Relaxed structures from a DFT study of these cases:
- WCl5 adsorbed on a full inhibitor layer of aniline (bound by aniline → C6H6N* + ½ H2; 4.5 per nm²) on bare TiN(100)
- the reaction [C6H6N]* + WCl5 → Cl* + [C6H6N]WCl4 at a full inhibitor layer of aniline (bound by aniline → C6H6N* + ½ H2; 4.5 per nm²) on bare TiN(100)
- the reaction WCl5 → WCl4* + Cl* at a full inhibitor layer of aniline (bound by aniline → C6H6N* + ½ H2; 4.5 per nm²) on bare TiN(100)
- WCl5 adsorbed on a full inhibitor layer of aniline (bound by aniline → C6H6N* + ½ H2; 4.5 per nm²), less one molecule per cell, on bare TiN(100)
- the reaction WCl5 → WCl4* + Cl* at a full inhibitor layer of aniline (bound by aniline → C6H6N* + ½ H2; 4.5 per nm²), less one molecule per cell, on bare TiN(100)

They can include metastable forms and reference structures, such as a clean host or a free molecule. Learned potentials proposed many of the starting structures, and made any amorphous part.

A slab (C48H48N88Ti80), relaxed in r2SCAN+rVV10 with the first 80 atoms held:
264
Lattice="13.3585 0 0 0 13.3585 0 0 0 27.5" pbc="T T F"
N 0 0 6
N 6.679 0 6
Ti 4.676 0.668 6
Ti 11.355 0.668 6
N 2.672 1.336 6
N 9.351 1.336 6
Ti 0.668 2.004 6
Ti 7.347 2.004 6
N 5.343 2.672 6
N 12.023 2.672 6
Ti 3.34 3.34 6
Ti 10.019 3.34 6
N 1.336 4.008 6
N 8.015 4.008 6
Ti 6.011 4.676 6
Ti 12.691 4.676 6
N 4.008 5.343 6
N 10.687 5.343 6
Ti 2.004 6.011 6
Ti 8.683 6.011 6
N 0 6.679 6
N 6.679 6.679 6
Ti 4.676 7.347 6
Ti 11.355 7.347 6
N 2.672 8.015 6
N 9.351 8.015 6
Ti 0.668 8.683 6
Ti 7.347 8.683 6
N 5.343 9.351 6
N 12.023 9.351 6
Ti 3.34 10.019 6
Ti 10.019 10.019 6
N 1.336 10.687 6
N 8.015 10.687 6
Ti 6.011 11.355 6
Ti 12.691 11.355 6
N 4.008 12.023 6
N 10.687 12.023 6
Ti 2.004 12.691 6
Ti 8.683 12.691 6
Ti 0 0 8.112
Ti 6.679 0 8.112
N 4.676 0.668 8.112
N 11.355 0.668 8.112
Ti 2.672 1.336 8.112
Ti 9.351 1.336 8.112
N 0.668 2.004 8.112
N 7.347 2.004 8.112
Ti 5.343 2.672 8.112
Ti 12.023 2.672 8.112
N 3.34 3.34 8.112
N 10.019 3.34 8.112
Ti 1.336 4.008 8.112
Ti 8.015 4.008 8.112
N 6.011 4.676 8.112
N 12.691 4.676 8.112
Ti 4.008 5.343 8.112
Ti 10.687 5.343 8.112
N 2.004 6.011 8.112
N 8.683 6.011 8.112
Ti 0 6.679 8.112
Ti 6.679 6.679 8.112
N 4.676 7.347 8.112
N 11.355 7.347 8.112
Ti 2.672 8.015 8.112
Ti 9.351 8.015 8.112
N 0.668 8.683 8.112
N 7.347 8.683 8.112
Ti 5.343 9.351 8.112
Ti 12.023 9.351 8.112
N 3.34 10.019 8.112
N 10.019 10.019 8.112
Ti 1.336 10.687 8.112
Ti 8.015 10.687 8.112
N 6.011 11.355 8.112
N 12.691 11.355 8.112
Ti 4.008 12.023 8.112
Ti 10.687 12.023 8.112
N 2.004 12.691 8.112
N 8.683 12.691 8.112
Ti 4.703 0.653 10.223
Ti 11.389 0.652 10.227
N 2.679 1.33 10.246
N 9.358 1.33 10.235
Ti 0.67 2.005 10.223
Ti 7.345 2.001 10.24
N 5.336 2.681 10.241
N 12.016 2.678 10.241
Ti 3.306 3.358 10.22
Ti 9.985 3.354 10.227
N 1.339 4.005 10.25
Ti 6.057 4.687 10.232
Ti 12.741 4.682 10.227
N 4.01 5.347 10.249
N 10.687 5.34 10.245
Ti 1.965 6.009 10.217
Ti 8.637 6.002 10.221
Ti 4.703 7.338 10.224
Ti 11.383 7.323 10.214
N 2.68 8.011 10.244
N 9.359 8.007 10.23
Ti 0.672 8.672 10.224
Ti 7.348 8.685 10.227
N 5.336 9.362 10.243
N 12.019 9.353 10.242
Ti 3.306 10.037 10.235
Ti 9.992 10.033 10.212
Ti 6.054 11.368 10.237
Ti 12.739 11.359 10.22
N 4.003 12.024 10.25
N 10.688 12.024 10.242
Ti 1.953 12.689 10.233
Ti 8.635 12.69 10.22
N 6.674 0.006 10.263
N 13.356 0.004 10.26
N 8.015 4 10.261
N -0.001 6.679 10.255
N 6.677 6.687 10.264
N 1.337 10.68 10.257
N 8.019 10.684 10.252
Ti 2.666 1.345 12.232
Ti 9.336 1.342 12.219
Ti 5.357 2.669 12.225
Ti 12.037 2.663 12.222
Ti 10.676 5.344 12.233
Ti 4.007 5.357 12.234
Ti 2.665 8.024 12.235
Ti 9.352 8.02 12.209
Ti 12.025 9.328 12.224
Ti 5.357 9.351 12.229
Ti 3.982 12.025 12.24
Ti 10.7 12.019 12.219
N 4.646 0.673 12.33
N 11.335 0.671 12.344
N 0.677 2.005 12.29
N 7.342 1.997 12.343
N 3.346 3.348 12.319
N 10.036 3.332 12.345
N 12.697 4.669 12.348
N 2.025 6.021 12.316
N 8.7 6.013 12.325
N 11.329 7.342 12.322
N 4.653 7.353 12.341
N 0.667 8.656 12.305
N 7.363 8.699 12.304
N 10.049 10.009 12.312
N 12.672 11.345 12.315
N 8.696 12.7 12.314
N 6 4.689 12.369
N 3.342 10.022 12.363
N 6.009 11.358 12.355
N 1.998 12.705 12.375
Ti 8.038 4.003 12.539
Ti 6.661 6.683 12.531
Ti 13.333 6.663 12.53
Ti 1.318 10.668 12.524
Ti 8.072 10.68 12.523
Ti 0.002 0.018 12.551
Ti 1.376 3.994 12.561
Ti 6.636 13.332 12.554
H 9.367 1.66 14.406
H 3.78 2.644 14.4
H 9.648 8.364 14.409
N 6.563 0.074 14.539
N 13.072 0.198 14.514
N 1.414 3.898 14.506
N 8.043 4.005 14.521
H 11.622 4.637 14.511
N 13.274 6.79 14.492
N 6.75 7.04 14.478
H 2.997 8.678 14.475
N 1.079 10.563 14.474
N 8.293 10.728 14.473
H 7.38 7.827 14.617
H 5.231 11.092 14.626
H 12.098 0.457 14.652
H 7.05 0.921 14.83
H 0.534 7.537 14.809
H 0.4 11.258 14.775
H 7.886 11.603 14.8
H 0.602 4.392 14.87
H 7.632 4.873 14.86
H 5.058 5.018 14.978
H 2.3 13.063 14.981
C 9.07 1.979 15.401
C 3.348 2.703 15.39
C 2.488 8.824 15.428
C 9.499 8.809 15.391
C 11.846 5.067 15.484
C 1.513 9.831 15.547
C 8.85 10.05 15.528
C 8.388 3.201 15.57
C 2.109 3.345 15.558
C 12.704 6.181 15.583
C 5.435 11.533 15.596
C 0.329 0.103 15.749
C 6.195 6.712 15.693
C 6.105 12.768 15.663
C 5.312 5.63 15.841
C 1.695 13.165 15.875
H 9.922 0.228 16.282
H 5.007 1.734 16.298
H 10.428 7.135 16.338
H 3.674 7.342 16.399
C 9.441 1.182 16.472
C 4.048 2.198 16.471
H 10.726 3.568 16.513
C 2.927 8.109 16.531
C 9.974 8.105 16.487
C 11.343 4.448 16.621
H 7.18 8.317 16.746
H 4.606 9.879 16.663
C 5.1 10.837 16.749
C 6.519 7.464 16.843
C 1 10.078 16.839
C 8.755 10.571 16.837
C 12.938 0.252 16.932
H 11.896 0.537 16.859
C 1.597 3.421 16.87
C 8.094 3.57 16.905
C 12.996 6.65 16.88
C 6.355 13.291 16.95
H 6.851 0.891 17.036
H 0.637 3.898 17.032
H 0.279 7.512 16.981
H 0.244 10.846 16.961
H 8.252 11.521 16.98
H 7.566 4.502 17.081
C 4.784 5.322 17.085
C 2.257 12.954 17.12
H 4.084 4.509 17.173
H 3.307 12.706 17.188
C 9.178 1.587 17.775
C 3.533 2.282 17.756
C 2.442 8.398 17.801
C 9.855 8.632 17.766
C 2.296 2.893 17.941
C 11.642 4.928 17.889
C 1.479 9.395 17.942
C 9.249 9.876 17.926
C 8.495 2.788 17.973
C 12.473 6.041 18.004
C 5.386 11.353 18.007
C 6.006 7.128 18.083
C 5.999 12.599 18.095
C 0.153 0.046 18.176
C 5.136 6.049 18.216
C 1.493 13.054 18.279
H 9.47 0.966 18.613
H 4.082 1.869 18.594
H 10.226 8.076 18.618
H 2.807 7.845 18.657
H 11.24 4.435 18.766
H 1.862 2.957 18.933
H 6.284 7.724 18.945
H 1.081 9.637 18.922
H 9.141 10.306 18.917
H 5.115 10.799 18.898
H 8.265 3.12 18.979
H 12.726 6.438 18.982
H 12.903 0.163 19.066
H 6.218 13.037 19.064
H 4.721 5.784 19.182
H 1.948 12.88 19.247

A slab (C48H48N88Ti80), relaxed in r2SCAN+rVV10 with the first 80 atoms held:
264
Lattice="13.3585 0 0 0 13.3585 0 0 0 27.5" pbc="T T F"
N 0 0 6
N 6.679 0 6
Ti 4.676 0.668 6
Ti 11.355 0.668 6
N 2.672 1.336 6
N 9.351 1.336 6
Ti 0.668 2.004 6
Ti 7.347 2.004 6
N 5.343 2.672 6
N 12.023 2.672 6
Ti 3.34 3.34 6
Ti 10.019 3.34 6
N 1.336 4.008 6
N 8.015 4.008 6
Ti 6.011 4.676 6
Ti 12.691 4.676 6
N 4.008 5.343 6
N 10.687 5.343 6
Ti 2.004 6.011 6
Ti 8.683 6.011 6
N 0 6.679 6
N 6.679 6.679 6
Ti 4.676 7.347 6
Ti 11.355 7.347 6
N 2.672 8.015 6
N 9.351 8.015 6
Ti 0.668 8.683 6
Ti 7.347 8.683 6
N 5.343 9.351 6
N 12.023 9.351 6
Ti 3.34 10.019 6
Ti 10.019 10.019 6
N 1.336 10.687 6
N 8.015 10.687 6
Ti 6.011 11.355 6
Ti 12.691 11.355 6
N 4.008 12.023 6
N 10.687 12.023 6
Ti 2.004 12.691 6
Ti 8.683 12.691 6
Ti 0 0 8.112
Ti 6.679 0 8.112
N 4.676 0.668 8.112
N 11.355 0.668 8.112
Ti 2.672 1.336 8.112
Ti 9.351 1.336 8.112
N 0.668 2.004 8.112
N 7.347 2.004 8.112
Ti 5.343 2.672 8.112
Ti 12.023 2.672 8.112
N 3.34 3.34 8.112
N 10.019 3.34 8.112
Ti 1.336 4.008 8.112
Ti 8.015 4.008 8.112
N 6.011 4.676 8.112
N 12.691 4.676 8.112
Ti 4.008 5.343 8.112
Ti 10.687 5.343 8.112
N 2.004 6.011 8.112
N 8.683 6.011 8.112
Ti 0 6.679 8.112
Ti 6.679 6.679 8.112
N 4.676 7.347 8.112
N 11.355 7.347 8.112
Ti 2.672 8.015 8.112
Ti 9.351 8.015 8.112
N 0.668 8.683 8.112
N 7.347 8.683 8.112
Ti 5.343 9.351 8.112
Ti 12.023 9.351 8.112
N 3.34 10.019 8.112
N 10.019 10.019 8.112
Ti 1.336 10.687 8.112
Ti 8.015 10.687 8.112
N 6.011 11.355 8.112
N 12.691 11.355 8.112
Ti 4.008 12.023 8.112
Ti 10.687 12.023 8.112
N 2.004 12.691 8.112
N 8.683 12.691 8.112
Ti 4.701 0.652 10.221
Ti 11.378 0.652 10.222
N 2.678 1.33 10.237
N 9.357 1.33 10.237
Ti 0.669 2.004 10.231
Ti 7.35 2.004 10.232
N 5.338 2.678 10.242
N 12.017 2.678 10.241
Ti 3.312 3.356 10.222
Ti 9.991 3.355 10.222
Ti 6.056 4.687 10.229
Ti 12.735 4.686 10.23
N 4.007 5.344 10.249
N 10.687 5.344 10.249
Ti 1.96 6.005 10.221
Ti 8.639 6.004 10.221
Ti 4.7 7.33 10.221
Ti 11.379 7.331 10.221
N 2.678 8.01 10.238
N 9.357 8.009 10.237
Ti 0.67 8.684 10.231
Ti 7.349 8.683 10.231
N 5.338 9.357 10.241
N 12.017 9.358 10.242
Ti 3.312 10.035 10.222
Ti 9.991 10.035 10.221
Ti 6.056 11.366 10.229
Ti 12.736 11.367 10.23
N 4.008 12.023 10.249
N 10.687 12.023 10.249
Ti 1.961 12.683 10.221
Ti 8.64 12.684 10.222
N 6.677 0.007 10.259
N 13.356 0.007 10.259
N 1.339 4.003 10.254
N 8.017 4.002 10.255
N 6.676 6.686 10.259
N 13.356 6.686 10.259
N 1.338 10.681 10.255
N 8.018 10.681 10.255
Ti 2.667 1.343 12.223
Ti 9.341 1.341 12.226
Ti 5.353 2.666 12.225
Ti 12.029 2.663 12.224
Ti 4 5.345 12.239
Ti 10.682 5.346 12.239
Ti 2.664 8.022 12.224
Ti 9.343 8.022 12.223
Ti 5.353 9.344 12.224
Ti 12.03 9.343 12.224
Ti 4 12.024 12.239
Ti 10.683 12.026 12.239
N 4.646 0.669 12.326
N 11.325 0.669 12.327
N 0.671 2.007 12.331
N 7.351 2.007 12.331
N 3.361 3.332 12.337
N 10.041 3.332 12.335
N 6.004 4.68 12.344
N 12.684 4.679 12.343
N 2.015 6.018 12.323
N 8.694 6.017 12.324
N 4.645 7.348 12.325
N 11.324 7.348 12.326
N 0.671 8.687 12.331
N 7.351 8.687 12.329
N 3.362 10.011 12.334
N 10.041 10.011 12.335
N 6.005 11.358 12.341
N 12.684 11.359 12.342
N 2.016 12.696 12.324
N 8.695 12.696 12.324
Ti 1.368 4.001 12.536
Ti 8.051 4.004 12.535
Ti 6.649 6.665 12.522
Ti 13.33 6.671 12.52
Ti 1.369 10.682 12.535
Ti 8.05 10.683 12.536
Ti 6.649 13.348 12.52
Ti 13.332 13.352 12.521
H 9.564 1.772 14.435
H 2.846 8.428 14.446
N 6.586 0.177 14.488
N 13.27 0.185 14.49
H 2.842 1.748 14.46
N 1.437 4.047 14.498
N 8.117 4.045 14.499
N 6.584 6.86 14.488
N 13.262 6.863 14.488
H 9.505 8.415 14.451
N 1.441 10.729 14.498
N 8.118 10.729 14.497
H 5.169 4.583 14.633
H 11.84 4.588 14.622
H 5.163 11.261 14.614
H 11.844 11.274 14.613
H 0.465 0.993 14.773
H 7.143 0.982 14.771
H 1.051 4.938 14.811
H 7.727 4.93 14.821
H 0.46 7.669 14.769
H 7.136 7.67 14.765
H 1.06 11.619 14.816
H 7.74 11.622 14.811
C 2.464 2.046 15.436
C 9.16 2.041 15.41
C 2.458 8.716 15.422
C 9.13 8.717 15.428
C 5.217 11.814 15.547
C 11.901 11.823 15.548
C 8.45 3.249 15.562
C 1.767 3.264 15.572
C 5.219 5.144 15.561
C 11.889 5.147 15.552
C 5.94 6.354 15.596
C 12.613 6.356 15.592
C 1.766 9.935 15.566
C 8.445 9.94 15.568
C 5.944 13.02 15.593
C 12.63 13.028 15.595
H 10.01 0.305 16.327
H 3.285 6.974 16.348
H 3.308 0.319 16.375
H 9.956 6.978 16.361
C 9.473 1.231 16.492
C 2.782 1.253 16.528
C 2.764 7.91 16.508
C 9.44 7.917 16.518
H 4.17 10.31 16.649
H 10.855 10.317 16.648
H 4.176 3.647 16.675
H 10.844 3.647 16.661
C 4.682 4.602 16.721
C 11.351 4.602 16.71
C 4.681 11.262 16.703
C 11.366 11.269 16.703
C 6.055 0.31 16.84
C 12.742 0.316 16.843
C 6.041 7.018 16.835
C 12.714 7.016 16.834
H 6.587 1.253 16.892
H 13.273 1.26 16.897
C 8.105 3.62 16.881
C 1.431 3.658 16.887
H 6.565 7.967 16.879
H 13.239 7.963 16.881
C 1.429 10.321 16.883
C 8.116 10.335 16.884
H 0.911 4.599 17.034
H 7.58 4.556 17.038
H 0.917 11.265 17.035
H 7.607 11.282 17.032
C 9.115 1.614 17.779
C 2.438 1.663 17.811
C 2.416 8.309 17.793
C 9.1 8.326 17.802
C 4.815 5.257 17.94
C 11.487 5.251 17.933
C 4.82 11.903 17.929
C 11.508 11.907 17.931
C 8.439 2.82 17.959
C 1.768 2.874 17.976
C 5.493 6.474 17.983
C 12.167 6.466 17.98
C 1.756 9.525 17.966
C 8.444 9.545 17.971
C 5.508 13.115 17.983
C 12.196 13.118 17.986
H 9.361 0.98 18.621
H 2.656 7.678 18.64
H 2.691 1.044 18.663
H 9.343 7.701 18.652
H 4.395 4.823 18.839
H 11.067 4.812 18.83
H 4.399 11.461 18.824
H 11.09 11.463 18.825
H 5.619 0.28 18.927
H 12.307 0.282 18.93
H 5.592 7.013 18.919
H 12.27 6.999 18.92
H 8.159 3.141 18.957
H 1.497 3.214 18.97
H 1.483 9.858 18.962
H 8.178 9.885 18.966

A slab (C48Cl5H48N88Ti80W, net moment 1.8 μB), relaxed in r2SCAN+rVV10 with the first 80 atoms held:
270
Lattice="13.3585 0 0 0 13.3585 0 0 0 30" pbc="T T F"
N 0 0 6
N 6.679 0 6
Ti 4.676 0.668 6
Ti 11.355 0.668 6
N 2.672 1.336 6
N 9.351 1.336 6
Ti 0.668 2.004 6
Ti 7.347 2.004 6
N 5.343 2.672 6
N 12.023 2.672 6
Ti 3.34 3.34 6
Ti 10.019 3.34 6
N 1.336 4.008 6
N 8.015 4.008 6
Ti 6.011 4.676 6
Ti 12.691 4.676 6
N 4.008 5.343 6
N 10.687 5.343 6
Ti 2.004 6.011 6
Ti 8.683 6.011 6
N 0 6.679 6
N 6.679 6.679 6
Ti 4.676 7.347 6
Ti 11.355 7.347 6
N 2.672 8.015 6
N 9.351 8.015 6
Ti 0.668 8.683 6
Ti 7.347 8.683 6
N 5.343 9.351 6
N 12.023 9.351 6
Ti 3.34 10.019 6
Ti 10.019 10.019 6
N 1.336 10.687 6
N 8.015 10.687 6
Ti 6.011 11.355 6
Ti 12.691 11.355 6
N 4.008 12.023 6
N 10.687 12.023 6
Ti 2.004 12.691 6
Ti 8.683 12.691 6
Ti 0 0 8.112
Ti 6.679 0 8.112
N 4.676 0.668 8.112
N 11.355 0.668 8.112
Ti 2.672 1.336 8.112
Ti 9.351 1.336 8.112
N 0.668 2.004 8.112
N 7.347 2.004 8.112
Ti 5.343 2.672 8.112
Ti 12.023 2.672 8.112
N 3.34 3.34 8.112
N 10.019 3.34 8.112
Ti 1.336 4.008 8.112
Ti 8.015 4.008 8.112
N 6.011 4.676 8.112
N 12.691 4.676 8.112
Ti 4.008 5.343 8.112
Ti 10.687 5.343 8.112
N 2.004 6.011 8.112
N 8.683 6.011 8.112
Ti 0 6.679 8.112
Ti 6.679 6.679 8.112
N 4.676 7.347 8.112
N 11.355 7.347 8.112
Ti 2.672 8.015 8.112
Ti 9.351 8.015 8.112
N 0.668 8.683 8.112
N 7.347 8.683 8.112
Ti 5.343 9.351 8.112
Ti 12.023 9.351 8.112
N 3.34 10.019 8.112
N 10.019 10.019 8.112
Ti 1.336 10.687 8.112
Ti 8.015 10.687 8.112
N 6.011 11.355 8.112
N 12.691 11.355 8.112
Ti 4.008 12.023 8.112
Ti 10.687 12.023 8.112
N 2.004 12.691 8.112
N 8.683 12.691 8.112
N 13.354 0 10.247
Ti 4.696 0.675 10.236
Ti 11.375 0.651 10.209
N 9.348 1.332 10.231
Ti 0.677 1.981 10.225
N 12.019 2.678 10.238
Ti 3.336 3.333 10.239
Ti 9.984 3.355 10.214
Ti 6.055 4.682 10.244
Ti 12.723 4.693 10.232
N 10.682 5.344 10.245
Ti 1.966 6.016 10.225
Ti 8.636 6.005 10.226
Ti 4.71 7.328 10.225
Ti 11.386 7.328 10.218
N 2.682 8.01 10.24
N 9.36 8.007 10.234
Ti 0.671 8.675 10.23
Ti 7.349 8.683 10.226
N 5.339 9.36 10.239
N 12.018 9.356 10.239
Ti 3.306 10.029 10.219
Ti 9.986 10.032 10.219
N 1.34 10.682 10.248
Ti 6.059 11.372 10.228
Ti 12.739 11.363 10.22
N 10.685 12.02 10.244
Ti 1.971 12.696 10.22
Ti 8.637 12.685 10.216
N 6.674 0.011 10.26
N 2.68 1.33 10.267
Ti 7.324 2.01 10.251
N 5.339 2.684 10.271
N 1.34 3.998 10.251
N 8.015 4.001 10.264
N 4.008 5.341 10.258
N 0.001 6.682 10.258
N 6.678 6.683 10.263
N 8.017 10.683 10.254
N 4.011 12.026 10.25
Ti 9.348 1.342 12.212
Ti 12.023 2.657 12.216
Ti 10.695 5.343 12.235
Ti 4.003 5.352 12.249
Ti 2.66 8.014 12.233
Ti 9.349 8.018 12.218
Ti 5.35 9.348 12.217
Ti 12.033 9.338 12.221
Ti 4.006 12.027 12.235
Ti 10.678 12.019 12.229
N 4.659 0.665 12.308
N 11.313 0.668 12.298
Ti 2.663 1.318 12.337
N 0.652 1.981 12.3
N 3.326 3.34 12.302
N 10.046 3.324 12.315
Ti 1.35 4.007 12.343
N 6.024 4.72 12.347
N 2.019 6.01 12.338
N 8.697 6.015 12.327
N 11.329 7.346 12.321
N 4.651 7.354 12.332
N 0.674 8.687 12.331
N 7.354 8.69 12.299
N 3.363 10.014 12.32
N 10.044 10.006 12.324
N 12.682 11.356 12.32
N 2.007 12.686 12.295
N 8.7 12.692 12.316
N 7.353 2.009 12.352
Ti 5.318 2.682 12.367
N 12.685 4.679 12.352
N 6.008 11.357 12.354
Ti 1.375 10.697 12.525
Ti 8.06 10.677 12.548
Ti 13.315 13.354 12.502
Ti 8.071 4.007 12.562
Ti 6.655 6.666 12.629
Ti 13.336 6.675 12.57
Ti 6.649 13.341 12.56
H 9.309 1.508 14.348
N 13.159 0.166 14.449
H 7.017 8.019 14.408
H 9.526 8.274 14.418
H 3.052 8.661 14.415
N 6.6 0.097 14.503
N 8.313 4.041 14.518
N 13.291 6.932 14.506
N 6.668 7.066 14.533
N 8.207 10.658 14.498
N 1.477 10.821 14.465
H 11.958 11.12 14.533
H 11.887 4.655 14.634
H 0.286 1.012 14.742
H 5.018 11.272 14.702
H 7.076 0.963 14.755
Cl 5.052 3.125 14.815
Cl 1.299 3.732 14.787
H 0.487 7.746 14.77
H 7.803 11.531 14.839
H 1.101 11.718 14.769
H 8.03 4.949 14.883
Cl 2.847 0.822 14.983
C 9.21 1.918 15.349
C 9.308 8.672 15.407
C 2.63 8.899 15.391
C 8.702 3.216 15.548
C 1.859 10.066 15.543
C 11.989 11.645 15.48
C 12.583 12.92 15.544
C 12.05 5.141 15.591
C 12.773 6.344 15.638
C 8.678 9.919 15.559
C 5.297 11.73 15.647
C 6.105 12.88 15.657
C 6.359 6.964 15.887
H 6.267 4.821 15.987
H 6.277 9.097 16.139
H 9.946 0.093 16.19
H 10.151 6.938 16.339
H 3.638 7.275 16.325
C 9.579 1.092 16.399
W 3 2.838 16.358
C 6.224 5.742 16.548
C 9.685 7.903 16.499
C 3.01 8.138 16.48
C 6.222 8.139 16.641
H 11.198 9.991 16.569
C 11.578 11 16.635
H 11.171 3.537 16.691
C 12.653 0.184 16.801
C 11.664 4.498 16.755
H 4.249 10.277 16.805
C 4.865 11.163 16.834
C 6.441 0.074 16.905
H 7.019 0.988 16.931
H 13.071 1.181 16.851
C 8.612 3.641 16.891
C 12.999 6.925 16.9
C 1.509 10.442 16.855
C 8.504 10.386 16.878
H 0.17 7.869 16.954
H 0.954 11.36 17.009
H 8.032 11.351 17.029
H 8.282 4.65 17.094
Cl 3.074 5.037 17.055
N 1.549 2.471 17.588
H 0.806 3.173 17.595
C 9.448 1.529 17.712
C 9.479 8.376 17.79
C 2.614 8.494 17.764
H 2.736 0.089 17.889
C 8.955 2.81 17.942
C 6.032 5.7 17.922
C 1.869 9.657 17.938
C 11.69 11.617 17.877
C 12.22 12.901 17.948
Cl 4.56 2.301 17.973
C 11.922 5.067 17.999
C 6.023 8.092 18.007
C 8.894 9.627 17.964
C 12.582 6.294 18.058
C 5.232 11.706 18.062
C 6.022 12.847 18.086
H 5.931 4.734 18.402
H 9.718 0.875 18.531
H 9.768 7.771 18.64
H 2.902 7.878 18.607
H 5.934 9.022 18.556
C 2.135 0.405 18.733
C 1.449 1.624 18.688
C 5.944 6.869 18.664
H 11.373 11.098 18.772
H 12.315 0.044 18.903
H 11.598 4.567 18.905
H 1.56 9.965 18.932
H 8.85 3.18 18.956
H 12.782 6.762 19.015
H 8.727 10.014 18.963
H 4.888 11.249 18.983
H 6.293 13.31 19.029
H 0.112 2.945 19.728
H 5.794 6.827 19.737
C 0.641 1.999 19.77
H 2.566 12.015 19.875
C 2.028 12.955 19.853
C 0.545 1.183 20.886
C 1.237 13.334 20.933
H 13.288 1.49 21.723
H 1.16 12.696 21.804
